Relaxed structures: I4/mmm SnF4(001) on R3m MoS2(0001)

5 cells of SnF4(001) on 9 of MoS2(0001), with [110] along [10-10]; the film is strained by −0.5% and −4.3% in the plane and +0.4% along its normal. The learned potential PET-MAD placed the film on the substrate, for up to three pairs of terminations. DFT then relaxed up to 6 Å on each side of the interface, with the rest of the substrate held and the rest of the film rigid, and the same atoms of each slab alone.

The interface (100 F, 36 Mo, 72 S and 25 Sn atoms), relaxed in r2SCAN+rVV10:
233
Lattice="0 5.5037 0 -14.299 -2.7519 0 0 0 57.6" pbc="T T F"
S -12.712 -1.825 7.079
S -9.535 -1.825 7.079
S -11.123 0.926 7.079
S -7.946 0.926 7.079
S -4.768 0.926 7.079
S -1.591 0.926 7.079
S -6.357 3.678 7.079
S -3.18 3.678 7.079
S -0.002 3.678 7.079
Mo -12.713 0.009 8.634
Mo -9.535 0.008 8.634
Mo -6.358 0.008 8.634
Mo -3.18 0.009 8.634
Mo -0.003 0.009 8.634
Mo -11.124 2.76 8.634
Mo -7.946 2.76 8.634
Mo -4.769 2.76 8.634
Mo -1.591 2.76 8.634
S -12.712 -1.824 10.188
S -9.535 -1.824 10.188
S -11.123 0.928 10.188
S -7.946 0.927 10.188
S -4.768 0.927 10.188
S -1.591 0.928 10.188
S -6.357 3.679 10.188
S -3.179 3.679 10.188
S -0.002 3.679 10.188
S -12.71 0 13.223
S -9.533 0 13.223
S -6.355 0 13.223
S -3.178 0 13.223
S 0 0 13.223
S -11.121 2.752 13.223
S -7.944 2.752 13.223
S -4.766 2.752 13.223
S -1.589 2.752 13.223
Mo -11.121 -0.917 14.777
Mo -7.944 -0.917 14.777
Mo -4.766 -0.917 14.777
Mo -12.71 1.835 14.777
Mo -9.533 1.835 14.777
Mo -6.355 1.835 14.777
Mo -3.178 1.835 14.777
Mo 0 1.835 14.777
Mo -1.589 4.586 14.777
S -12.71 0 16.332
S -9.533 0 16.332
S -6.355 0 16.332
S -3.178 0 16.332
S 0 0 16.332
S -11.121 2.752 16.332
S -7.944 2.752 16.332
S -4.766 2.752 16.332
S -1.589 2.752 16.332
S -11.121 -0.917 19.425
S -7.944 -0.917 19.425
S -4.766 -0.917 19.425
S -12.71 1.835 19.425
S -9.533 1.835 19.425
S -6.355 1.835 19.425
S -3.178 1.835 19.425
S 0 1.835 19.425
S -1.589 4.586 19.425
Mo -12.71 -1.835 20.98
Mo -9.533 -1.835 20.98
Mo -11.121 0.917 20.98
Mo -7.944 0.917 20.98
Mo -4.766 0.917 20.98
Mo -1.589 0.917 20.98
Mo -6.355 3.669 20.98
Mo -3.178 3.669 20.98
Mo 0 3.669 20.98
S -11.121 -0.917 22.535
S -7.944 -0.917 22.535
S -4.766 -0.917 22.535
S -12.71 1.835 22.535
S -9.533 1.835 22.535
S -6.355 1.835 22.535
S -3.178 1.835 22.535
S 0 1.835 22.535
S -1.589 4.586 22.535
S -12.707 -1.851 25.565
S -11.12 0.901 25.565
S -7.939 0.906 25.568
S -4.763 0.903 25.573
S -1.588 0.906 25.569
S -9.528 3.657 25.565
S -6.349 3.657 25.57
S -3.178 3.657 25.57
S 0.001 3.657 25.566
Mo -12.71 -0.017 27.116
Mo -9.53 -0.012 27.116
Mo -6.353 -0.014 27.123
Mo -3.174 -0.014 27.124
Mo -14.296 2.739 27.117
Mo -11.117 2.735 27.116
Mo -7.94 2.742 27.118
Mo -4.763 2.737 27.124
Mo -1.587 2.742 27.119
S -12.702 -1.855 28.668
S -14.296 0.907 28.67
S -11.124 0.897 28.667
S -7.945 0.912 28.671
S -4.764 0.898 28.677
S -1.583 0.912 28.672
S -9.529 3.66 28.669
S -6.351 3.654 28.676
S -3.176 3.654 28.677
F -7.657 -0.636 31.29
F -13.297 -0.425 31.265
F -10.488 2.309 31.26
F -4.748 2.48 31.328
F -1.85 4.848 31.298
F -6.061 0.739 33.027
F -3.394 0.789 33.033
F -8.782 1.184 33.029
F -0.69 1.166 33.027
F -12.209 -2.186 33.064
F -9.349 -1.574 33.122
Sn -13.3 -0.49 33.146
F -11.578 0.568 33.071
Sn -10.485 2.264 33.142
F -0.161 3.909 33.136
Sn -7.652 -0.483 33.167
Sn -4.754 2.261 33.199
F -6.347 3.491 33.219
F -3.203 3.54 33.237
Sn -1.845 5.021 33.174
F -13.306 -0.508 35.036
F -10.482 2.248 35.031
F -7.654 -0.445 35.058
F -4.757 2.195 35.089
F -1.839 5.063 35.065
F -10.481 -0.497 35.176
F -4.747 -0.537 35.166
F -13.31 2.253 35.176
F -7.624 2.28 35.173
F -1.876 2.285 35.171
F -11.898 -1.869 37.067
Sn -10.467 -0.494 37.07
Sn -4.747 -0.494 37.07
F -11.899 0.88 37.066
F -9.038 0.882 37.067
F -6.18 0.88 37.066
F -3.318 0.882 37.067
F -0.46 0.88 37.066
Sn -13.327 2.258 37.07
Sn -7.607 2.258 37.07
Sn -1.887 2.258 37.07
F -9.04 3.632 37.066
F -6.178 3.634 37.067
F -3.32 3.632 37.066
F -0.459 3.634 37.067
F -13.329 -0.496 38.982
F -10.467 -0.495 38.976
F -7.61 -0.496 38.982
F -4.748 -0.495 38.976
F -13.327 2.257 38.976
F -10.47 2.256 38.982
F -7.608 2.257 38.976
F -4.75 2.256 38.982
F -1.888 2.257 38.976
F -1.89 5.008 38.982
F -11.899 -1.872 40.886
Sn -13.327 -0.494 40.889
Sn -7.607 -0.494 40.889
F -11.898 0.882 40.887
F -9.04 0.88 40.886
F -6.178 0.882 40.887
F -3.32 0.88 40.886
F -0.459 0.882 40.887
Sn -10.467 2.258 40.889
Sn -4.747 2.258 40.889
F -9.038 3.634 40.887
F -6.18 3.632 40.886
F -3.318 3.634 40.887
F -0.46 3.632 40.886
Sn -1.887 5.01 40.889
F -13.327 -0.495 42.796
F -10.47 -0.496 42.802
F -7.608 -0.495 42.796
F -4.75 -0.496 42.802
F -13.329 2.256 42.802
F -10.467 2.257 42.796
F -7.61 2.256 42.802
F -4.748 2.257 42.796
F -1.89 2.256 42.802
F -1.888 5.009 42.796
F -11.898 -1.869 44.707
Sn -10.467 -0.494 44.709
Sn -4.747 -0.494 44.709
F -11.899 0.88 44.706
F -9.038 0.882 44.707
F -6.18 0.88 44.706
F -3.318 0.882 44.707
F -0.46 0.88 44.706
Sn -13.327 2.258 44.709
Sn -7.607 2.258 44.709
Sn -1.887 2.258 44.709
F -9.04 3.632 44.706
F -6.178 3.634 44.707
F -3.32 3.632 44.706
F -0.459 3.634 44.707
F -10.463 -0.493 46.607
F -4.743 -0.492 46.607
F -13.323 2.259 46.607
F -7.603 2.259 46.607
F -1.884 2.259 46.607
F -13.325 -0.495 46.727
F -7.605 -0.495 46.727
F -10.465 2.257 46.727
F -4.745 2.257 46.727
F -1.885 5.009 46.727
F -11.892 -1.871 48.637
Sn -13.325 -0.501 48.624
Sn -7.606 -0.501 48.624
F -11.902 0.882 48.645
F -9.032 0.881 48.637
F -6.182 0.882 48.645
F -3.312 0.881 48.637
F -0.462 0.882 48.645
Sn -10.465 2.251 48.624
Sn -4.746 2.251 48.624
F -9.042 3.633 48.645
F -6.172 3.633 48.637
F -3.322 3.633 48.645
F -0.452 3.633 48.637
Sn -1.886 5.003 48.624
F -13.336 -0.506 50.504
F -7.617 -0.506 50.504
F -10.476 2.246 50.504
F -4.757 2.246 50.504
F -1.897 4.997 50.504

The strained slab of I4/mmm SnF4(001) alone (100 F and 25 Sn atoms), relaxed in r2SCAN+rVV10:
125
Lattice="0 5.5037 0 -14.299 -2.7519 0 0 0 33.6" pbc="T T F"
F -7.566 -0.55 7.163
F -4.768 2.222 7.155
F -10.457 2.363 7.232
F -1.922 5.081 7.203
F -13.321 -0.663 7.27
Sn -7.572 -0.506 9.036
F -9.271 0.576 8.984
F -3.652 0.553 9.028
F -6.501 1.21 8.993
Sn -4.763 2.243 9.028
F -3.038 3.292 8.981
F -0.316 3.802 9.027
F -5.836 3.957 9.001
Sn -13.34 -0.507 9.138
F -11.958 0.949 9.056
F -0.665 1.046 9.14
Sn -10.419 2.234 9.101
F -8.725 3.339 9.052
Sn -1.937 4.985 9.074
F -11.799 -1.804 9.188
F -7.579 -0.492 10.926
F -4.759 2.256 10.919
F -13.352 -0.472 11.028
F -10.388 2.22 10.992
F -1.955 4.974 10.965
F -10.461 -0.516 11.167
F -4.757 -0.496 11.172
F -1.9 2.242 11.17
F -13.325 2.284 11.164
F -7.588 2.257 11.171
F -11.896 -1.87 13.056
Sn -10.465 -0.494 13.058
Sn -4.746 -0.494 13.058
F -11.898 0.879 13.055
F -9.036 0.882 13.056
F -6.178 0.879 13.055
F -3.317 0.882 13.056
F -0.458 0.879 13.055
Sn -13.325 2.258 13.058
Sn -7.605 2.258 13.058
Sn -1.886 2.258 13.058
F -9.038 3.631 13.055
F -6.177 3.634 13.056
F -3.318 3.631 13.055
F -0.457 3.634 13.056
F -13.328 -0.496 14.971
F -10.466 -0.495 14.965
F -7.608 -0.496 14.971
F -4.746 -0.495 14.965
F -13.326 2.256 14.965
F -10.468 2.256 14.971
F -7.606 2.256 14.965
F -4.748 2.256 14.971
F -1.886 2.256 14.965
F -1.889 5.008 14.971
F -11.898 -1.873 16.875
Sn -13.325 -0.494 16.878
Sn -7.605 -0.494 16.878
F -11.896 0.882 16.876
F -9.038 0.879 16.875
F -6.177 0.882 16.876
F -3.318 0.879 16.875
F -0.457 0.882 16.876
Sn -10.465 2.258 16.878
Sn -4.746 2.258 16.878
F -9.036 3.634 16.876
F -6.178 3.631 16.875
F -3.317 3.634 16.876
F -0.458 3.631 16.875
Sn -1.886 5.01 16.878
F -13.326 -0.495 18.785
F -10.468 -0.496 18.791
F -7.606 -0.495 18.785
F -4.748 -0.496 18.791
F -13.328 2.256 18.791
F -10.466 2.256 18.785
F -7.608 2.256 18.791
F -4.746 2.256 18.785
F -1.889 2.256 18.791
F -1.886 5.008 18.785
F -11.896 -1.87 20.696
Sn -10.465 -0.494 20.698
Sn -4.746 -0.494 20.698
F -11.898 0.879 20.695
F -9.036 0.882 20.696
F -6.178 0.879 20.695
F -3.317 0.882 20.696
F -0.458 0.879 20.695
Sn -13.325 2.258 20.698
Sn -7.605 2.258 20.698
Sn -1.886 2.258 20.698
F -9.038 3.631 20.695
F -6.177 3.634 20.696
F -3.318 3.631 20.695
F -0.457 3.634 20.696
F -10.461 -0.493 22.596
F -4.742 -0.493 22.596
F -13.321 2.259 22.596
F -7.602 2.259 22.596
F -1.882 2.259 22.596
F -13.323 -0.495 22.716
F -7.604 -0.495 22.716
F -10.463 2.257 22.716
F -4.744 2.257 22.716
F -1.884 5.008 22.716
F -11.89 -1.871 24.626
Sn -13.324 -0.501 24.613
Sn -7.604 -0.501 24.613
F -11.9 0.881 24.634
F -9.03 0.88 24.626
F -6.181 0.881 24.634
F -3.311 0.88 24.626
F -0.461 0.881 24.634
Sn -10.464 2.251 24.613
Sn -4.744 2.251 24.613
F -9.04 3.633 24.634
F -6.17 3.632 24.626
F -3.321 3.633 24.634
F -0.451 3.632 24.626
Sn -1.884 5.003 24.613
F -13.335 -0.507 26.493
F -7.615 -0.506 26.493
F -10.475 2.245 26.493
F -4.755 2.245 26.493
F -1.895 4.997 26.493
